Relaxed surfaces of LaInO3 (Pnma)

Miller indices refer to the conventional cell with roughly a = 6.0 Å, b = 8.2 Å, c = 5.7 Å. A slab's termination, or an adsorbate's site, needn't be the most stable one. Unless it was free, the lattice is the bulk crystal's, which may come from another functional.

A (100) slab (8 In, 8 La and 24 O atoms), relaxed in r2SCAN:
40
Lattice="5.7346 0 0 0 8.2508 0 0 0 26.9243" pbc="T T F"
O 1.932 4.27 8.132
O 1.932 8.107 8.132
O 5.071 6.188 8.672
La 2.719 2.063 8.768
In 0.078 4.244 9.079
In 0.078 8.132 9.079
O 0.406 2.063 9.156
La 2.798 6.188 9.166
O 4.028 0.486 10.116
O 4.028 3.64 10.116
O 1.055 4.595 10.924
O 1.055 7.781 10.924
La 5.597 2.063 11.612
O 3.53 6.188 11.647
In 2.879 4.162 11.939
In 2.879 8.215 11.939
O 2.255 2.063 12.071
La 0.074 6.188 12.392
O 4.606 0.478 13.139
O 4.606 3.647 13.139
O 1.738 4.604 13.786
O 1.738 7.773 13.786
La 2.941 2.063 14.532
O 5.122 6.188 14.853
In 0.011 0.036 14.985
In 0.011 4.089 14.985
O 0.663 2.063 15.277
La 2.73 6.188 15.312
O 3.922 0.47 16
O 3.922 3.656 16
O 1.161 4.611 16.808
O 1.161 7.765 16.808
In 2.945 0.119 17.845
La 5.665 2.063 17.758
In 2.945 4.006 17.845
O 3.274 6.188 17.768
La 5.586 6.188 18.157
O 2.204 2.063 18.252
O 4.799 0.144 18.793
O 4.799 3.981 18.793

A (121) slab (16 In, 16 La and 48 O atoms), relaxed in r2SCAN:
80
Lattice="8.2636 0 0 -0.3043 11.6735 0 0 0 26.9155" pbc="T T F"
O 4.028 1.971 8.114
O 7.918 9.716 8.127
O 8.089 3.764 8.194
O 4.18 7.876 8.226
O 2.128 5.51 8.463
La 2.114 3.094 8.857
La 6.081 3 8.994
In 4.288 0.177 9.146
In 0.115 5.637 9.094
La 2.166 8.73 9.139
In -0.134 11.495 9.112
O 6.435 0.625 9.221
In 4.051 6.018 9.175
La 6.269 8.587 9.184
O 2.025 11.07 9.184
O 6.207 5.833 9.455
O 0.241 7.571 10.004
O 3.917 4.088 10.147
O 0.818 1.598 10.247
O 4.568 10.019 10.183
O 3.355 7.146 10.835
O 0.473 4.72 10.979
O 7.818 10.533 11.002
O 4.046 1.052 11.082
O 6.374 2.888 11.352
La 6.271 0.164 11.809
O 6.187 8.044 11.813
La 2.015 0.089 11.886
In 0.176 2.871 11.983
In 4.314 2.96 12.008
La 6.6 5.693 12.02
In -0.025 8.695 11.98
In 4.149 8.78 11.956
O 2.042 9.385 12.024
La 2.286 5.635 12.264
O 2.239 2.991 12.621
O 4.585 4.879 12.983
O 8.094 1.074 13.088
O 0.453 6.923 13.095
O 4.775 10.389 13.263
O 7.773 4.185 13.653
O 4.758 1.827 13.827
O 3.831 7.652 13.82
O 7.963 9.696 13.932
O 2.045 11.583 14.295
La 1.998 8.939 14.652
In 4.412 0.029 14.932
O 2.242 5.189 14.891
In 4.309 5.879 14.936
La 5.947 8.881 14.896
In -0.03 11.615 14.907
La 2.573 2.811 15.03
In 0.135 5.795 14.959
La 6.581 2.737 15.106
O 6.36 6.531 15.103
O 6.478 0.013 15.563
O 0.542 1.849 15.833
O 4.729 4.041 15.914
O 3.811 9.854 15.937
O 0.929 7.428 16.08
O 3.77 1.303 16.668
O 7.98 4.555 16.732
O 0.367 10.486 16.768
O 4.043 7.003 16.912
O 6.34 8.741 17.46
O 6.417 2.276 17.694
O 2.259 3.505 17.731
La 6.278 5.987 17.731
In 0.233 8.556 17.74
In 0.3 2.724 17.77
In 4.418 3.079 17.803
La 2.118 5.844 17.777
In 4.168 8.937 17.822
La 6.467 11.575 17.921
La 2.17 11.48 18.059
O 2.156 9.065 18.453
O 0.104 6.699 18.689
O 4.459 10.811 18.722
O 0.56 0.93 18.801
O 4.63 4.858 18.789

A (001) slab (8 In, 8 La and 24 O atoms), relaxed in r2SCAN:
40
Lattice="5.9499 0 0 0 8.2508 0 0 0 28.6813" pbc="T T F"
O 4.924 0.08 9.207
O 4.924 4.045 9.207
O 2.453 6.188 9.351
La 0.08 6.188 9.706
La 0.013 2.063 9.95
In 3.022 4.209 10.061
In 3.022 8.168 10.061
O 2.481 2.063 10.189
O 1.102 4.549 11.166
O 1.102 7.828 11.166
O 3.851 4.482 11.97
O 3.851 7.894 11.97
O 5.472 2.063 12.183
La 2.466 6.188 12.848
In 5.757 4.128 12.875
In 5.757 8.249 12.875
La 3.065 2.063 12.984
O 0.078 6.188 13.521
O 1.546 0.557 14.062
O 1.546 3.568 14.062
O 4.521 0.557 14.619
O 4.521 3.568 14.619
O 3.053 6.188 15.161
La 0.09 2.063 15.697
In 2.782 4.128 15.806
La 5.441 6.188 15.833
In 2.782 8.249 15.806
O 2.497 2.063 16.498
O 0.876 4.482 16.711
O 0.876 7.894 16.711
O 4.077 4.549 17.515
O 4.077 7.828 17.515
O 5.456 2.063 18.492
In 0.047 4.209 18.621
In 0.047 8.168 18.621
La 2.988 2.063 18.731
La 3.055 6.188 18.975
O 5.428 6.188 19.33
O 1.95 0.08 19.475
O 1.95 4.045 19.475

A (120) slab (16 In, 16 La and 48 O atoms), relaxed in r2SCAN:
80
Lattice="5.7346 0 0 0 14.4803 0 0 0 28.7414" pbc="T T F"
O 4.842 0.986 7.854
O 1.164 8.44 8.098
La 5.733 13.433 8.337
O 4.332 11.402 8.444
In 5.705 2.629 8.595
O 3.482 6.461 8.671
La 5.683 6.491 8.711
In 5.657 9.914 8.67
O 2.202 13.678 8.696
O 1.025 4.328 8.887
O 4.032 3.261 9.676
O 1.285 10.923 9.874
La 3.034 1.053 9.967
In 2.822 4.979 10.004
O 4.967 8.496 10.09
La 2.653 8.63 10.1
In 2.968 12.202 10.052
O 0.749 1.603 10.295
O 4.667 13.561 10.391
O 1.552 6.676 10.735
O 4.523 5.696 11.3
O 3.618 10.816 11.579
O 1.797 13.395 11.583
La 5.615 3.601 11.743
In 0.067 0.196 11.868
O 2.198 4.04 11.921
In 5.665 7.444 11.893
O 4.014 1.41 12.113
La 0.165 11.31 12.053
O 1.154 9.161 12.437
O 4 8.101 13.014
O 1.092 1.442 13.25
La 2.924 5.973 13.329
In 2.926 9.878 13.449
O 5.139 13.252 13.378
In 2.84 2.627 13.48
O 0.627 6.453 13.701
La 2.839 13.736 13.692
O 4.556 3.879 13.841
O 1.801 11.605 14.161
O 4.669 10.586 14.58
O 1.689 3.832 14.901
O 3.494 1.258 15.04
La 5.706 8.455 15.05
In 5.707 5.084 15.262
In 0.058 12.313 15.292
La 0.056 1.738 15.412
O 2.271 8.939 15.364
O 3.959 6.269 15.491
O 1.133 14.09 15.727
O 4.021 13.03 16.305
O 1.146 6.301 16.629
La 3.032 10.881 16.688
In 2.798 0.267 16.848
O 5.065 3.67 16.82
In 2.934 7.515 16.873
La 2.748 4.109 16.999
O 4.664 8.796 17.159
O 0.751 11.375 17.162
O 1.656 2.015 17.442
O 4.419 1.035 18.006
O 3.616 6.108 18.446
O 1.8 8.63 18.35
La 5.521 13.561 18.641
In 5.69 2.732 18.738
In 0.101 9.989 18.689
O 2.1 13.695 18.651
La 0.167 6.657 18.774
O 4.153 11.268 18.867
O 1.165 4.45 19.065
O 3.892 3.383 19.855
La 2.816 1.22 20.03
O 5.069 8.513 20.046
O 0.614 1.25 20.071
In 2.837 5.081 20.146
In 2.79 12.277 20.071
O 1.465 10.789 20.297
La 2.866 8.758 20.404
O 4.031 13.751 20.643
O 1.975 6.724 20.887
